Relaxed structures from a DFT study of a Si dangling bond (backed by three O) near the interface of SiO2 on the polar faces of 4H-SiC

They can include metastable forms and reference structures, such as a clean host or a free molecule. Learned potentials proposed many of the starting structures, and made any amorphous part.

A reaction's end (C91H10O63Si120), relaxed in HSE06:
284
Lattice="11.0972 0 0 -0.4268 11.089 0 -0.8096 0.6209 25.9901" pbc="T T T"
C 4.055 4.634 0.514
C 3.162 7.626 0.638
C 7.96 1.048 0.743
C 4.932 1.634 0.657
C 0.964 5.301 0.732
C 6.151 6.864 0.716
C 8.269 9.033 0.713
C 10.847 0.115 0.779
C 1.883 2.382 0.772
C 10.01 3.053 0.802
C 7.028 3.892 0.789
C 9.179 6.069 0.817
C 0.178 8.291 0.815
C 5.301 9.818 0.791
C 2.314 10.563 0.771
Si 3.624 2.898 1.243
Si 2.747 5.852 1.18
Si 5.731 5.13 1.304
Si 4.87 8.088 1.341
Si 7.03 10.329 1.281
Si 1.456 0.663 1.392
Si 6.593 2.177 1.362
Si 0.603 3.58 1.396
Si 8.733 4.321 1.402
Si -0.23 6.586 1.446
Si 7.85 7.323 1.36
Si 1.89 8.82 1.354
Si 9.977 9.501 1.387
Si 4.031 11.044 1.371
Si 9.629 1.366 1.509
C 2.747 5.844 3.13
C 6.591 2.153 3.245
C 3.617 2.899 3.168
C 5.723 5.112 3.202
C 7.872 7.321 3.24
C 4.873 8.074 3.223
C 1.901 8.807 3.239
C 7.03 10.314 3.198
C 4.032 11.037 3.248
C 1.465 0.669 3.269
C 9.599 1.389 3.342
C 0.616 3.61 3.271
C 8.732 4.358 3.271
C -0.225 6.573 3.297
C 9.996 9.523 3.266
Si 5.306 3.388 3.848
Si 2.339 4.127 3.826
Si 4.444 6.343 3.827
Si 6.588 8.573 3.839
Si 6.167 0.43 3.866
Si 3.182 1.18 3.861
Si 0.207 1.897 3.927
Si 8.295 2.634 3.896
Si 10.442 4.845 3.897
Si 7.434 5.596 3.859
Si 1.494 7.073 3.855
Si 9.578 7.805 3.893
Si 3.603 9.309 3.87
Si 0.615 10.027 3.885
Si 8.722 10.751 3.904
C 5.31 3.382 5.746
C 2.341 4.127 5.735
C 7.439 5.597 5.748
C 4.45 6.345 5.729
C 1.492 7.075 5.748
C 6.587 8.567 5.737
C 6.167 0.418 5.756
C 3.182 1.174 5.761
C 0.199 1.898 5.798
C 8.294 2.633 5.773
C 10.441 4.851 5.773
C 9.582 7.809 5.773
C 3.604 9.306 5.761
C 0.619 10.031 5.777
C 8.721 10.755 5.782
Si 1.48 0.67 6.404
Si 9.576 1.396 6.386
Si 6.583 2.139 6.378
Si 3.61 2.894 6.387
Si 0.638 3.63 6.381
Si 8.725 4.363 6.373
Si 5.726 5.113 6.36
Si 2.76 5.845 6.383
Si -0.218 6.58 6.371
Si 7.861 7.33 6.362
Si 4.882 8.069 6.371
Si 1.905 8.799 6.39
Si 10.008 9.533 6.4
Si 7.012 10.279 6.397
Si 4.034 11.028 6.391
C 8.729 4.36 8.249
C 5.724 5.115 8.241
C -0.213 6.585 8.245
C 7.86 7.336 8.236
C 1.478 0.673 8.292
C 9.575 1.393 8.256
C 6.579 2.129 8.258
C 3.612 2.888 8.284
C 0.644 3.631 8.257
C 2.758 5.845 8.278
C 4.884 8.067 8.264
C 1.906 8.8 8.278
C 10.01 9.538 8.282
C 7.012 10.283 8.286
C 4.033 11.024 8.286
Si 10.039 3.108 8.847
Si 6.99 3.861 8.833
Si 9.161 6.119 8.822
Si 7.872 0.921 8.914
Si 4.88 1.655 8.938
Si 1.908 2.404 8.923
Si 4.032 4.611 8.916
Si 1.051 5.349 8.909
Si 6.162 6.835 8.886
Si 3.187 7.569 8.915
Si 0.196 8.304 8.9
Si 8.294 9.049 8.902
Si 5.306 9.787 8.92
Si 2.33 10.526 8.914
Si -0.666 11.269 8.907
C 10.052 3.096 10.706
C 6.982 3.851 10.681
C 9.161 6.124 10.668
C 7.877 0.926 10.822
C 1.906 2.413 10.826
C 4.037 4.612 10.819
C 1.051 5.345 10.816
C 6.164 6.834 10.78
C 3.192 7.571 10.818
C 0.193 8.298 10.787
C 8.294 9.049 10.794
C 5.307 9.787 10.822
C 2.326 10.527 10.8
C -0.67 11.278 10.796
C 4.878 1.653 10.864
Si 8.731 4.357 11.087
Si 1.47 0.678 11.405
Si 6.604 2.168 11.445
Si 5.77 5.096 11.383
Si 2.763 5.846 11.45
Si -0.259 6.564 11.393
Si 7.881 7.302 11.383
Si 1.896 8.802 11.415
Si 10.012 9.546 11.391
Si 7.018 10.283 11.436
Si 9.586 1.429 11.451
Si 3.599 2.904 11.497
Si 0.602 3.624 11.454
Si 4.9 8.063 11.46
Si 4.02 11.001 11.476
C 8.738 4.34 12.809
C 1.474 0.68 13.26
C 5.817 5.084 13.261
C -0.286 6.533 13.291
C 7.9 7.27 13.276
C 1.877 8.798 13.289
C 10.015 9.56 13.258
C 7.018 10.283 13.324
C 9.581 1.455 13.425
C 6.62 2.181 13.373
C 0.562 3.628 13.405
C 2.783 5.861 13.352
C 4.918 8.058 13.399
C 4.018 10.983 13.397
C 3.58 2.924 13.456
Si 10.192 4.794 13.839
Si 7.637 5.438 13.785
Si 9.595 7.816 13.838
Si 8.354 2.884 13.867
Si 4.555 6.3 13.913
Si 1.42 7.073 13.889
Si 0.617 10.048 13.878
Si 8.728 10.777 13.923
Si 6.168 0.435 13.958
Si 3.159 1.15 13.957
Si 0.223 1.875 13.988
Si 5.347 3.417 13.951
Si 2.245 4.199 14.037
Si 6.664 8.528 13.954
Si 3.555 9.218 14.028
C 8.718 4.409 15.125
H 1.261 7.144 15.337
O 4.795 6.164 15.541
O 9.54 7.945 15.467
O 0.669 10.216 15.522
O 6.056 0.463 15.572
O 2.95 1.031 15.586
O 0.425 1.658 15.648
O 5.509 3.629 15.581
O 6.994 8.561 15.583
O 3.328 8.944 15.646
O 8.735 10.514 15.553
O 1.991 4.489 15.653
Si 8.489 9.003 16.118
Si 1.527 0.545 16.212
H 8.7 4.449 16.21
Si 5.185 4.916 16.506
Si 6.222 0.754 17.137
H 10.391 1.761 17.082
Si 2.401 5.141 17.087
O 2.448 6.755 17.079
Si 3.075 8.253 17.106
O 7.444 1.789 17.319
O 3.88 4.575 17.393
O 6.276 5.277 17.634
O 8.76 8.944 17.683
O 4.886 1.442 17.758
O 4.528 8.204 17.797
O 6.094 10.404 17.826
O 1.221 11.493 17.813
O 10.01 1.542 17.941
O 2.071 9.096 18.054
O 1.507 4.603 18.322
Si 8.603 2.159 18.381
O 8.718 3.78 18.508
Si 5.589 9.085 18.621
O 8.95 6.479 18.704
Si 8.392 7.987 18.926
Si 1.478 10.321 18.93
O 6.781 8.075 19.027
Si 4.546 2.224 19.14
Si 5.878 5.039 19.227
O 2.986 2.619 19.26
O 5.484 3.487 19.392
Si 8.694 5.074 19.481
Si 1.88 3.72 19.643
H 4.826 5.934 19.689
O 0.073 10.023 19.658
O 8.168 1.459 19.774
O 4.898 9.611 19.964
O 7.215 5.232 20.118
O 2.519 10.656 20.145
O 0.524 3.014 20.175
O 4.937 1.195 20.312
O 9.05 8.593 20.254
O 9.778 4.851 20.649
Si 4.062 10.782 20.665
Si 10.091 9.687 20.812
O 2.429 4.658 20.874
H 3.686 7.33 21.155
Si 8.67 1.16 21.273
Si -0.517 3.595 21.285
O 9.243 10.973 21.304
O 9.542 2.454 21.727
O 1.036 6.683 21.767
H 4.02 7.553 21.78
O -0.242 9.01 22.069
O 7.348 0.935 22.202
Si 1.649 5.238 22.178
O 4.521 10.676 22.216
O 0.412 4.203 22.485
Si 0.19 7.631 22.766
Si 5.623 11.528 23.062
O 9.965 6.796 23.228
O 2.523 5.484 23.518
O 5.219 1.567 23.837
O 1.147 7.918 24.046
O 8.827 4.463 24.128
O 4.126 3.702 24.245
O 9.749 2.034 24.338
O 5.065 6.002 24.325
O 3.933 8.196 24.296
O 6.67 8.251 24.306
O 6.166 10.656 24.296
O 2.626 1.587 24.384
O 2.372 10.12 24.35
O 8.709 10.379 24.36
O -0.005 11.258 24.352
Si 9.585 5.879 24.494
Si 3.674 5.173 24.618
Si 4.081 2.204 24.761
Si 5.313 7.519 24.843
Si 2.433 8.567 24.78
Si 7.311 9.678 24.849
Si 1.495 11.328 24.92
Si 9.628 11.633 24.907
Si 8.791 3.124 25.07
O -0.104 5.671 25.312
O 7.44 2.148 25.358
O 8.546 6.763 25.376
H 0.991 3.012 25.668
H 6.249 4.5 25.686
H -0.651 8.867 25.711
H 4.462 10.45 25.689
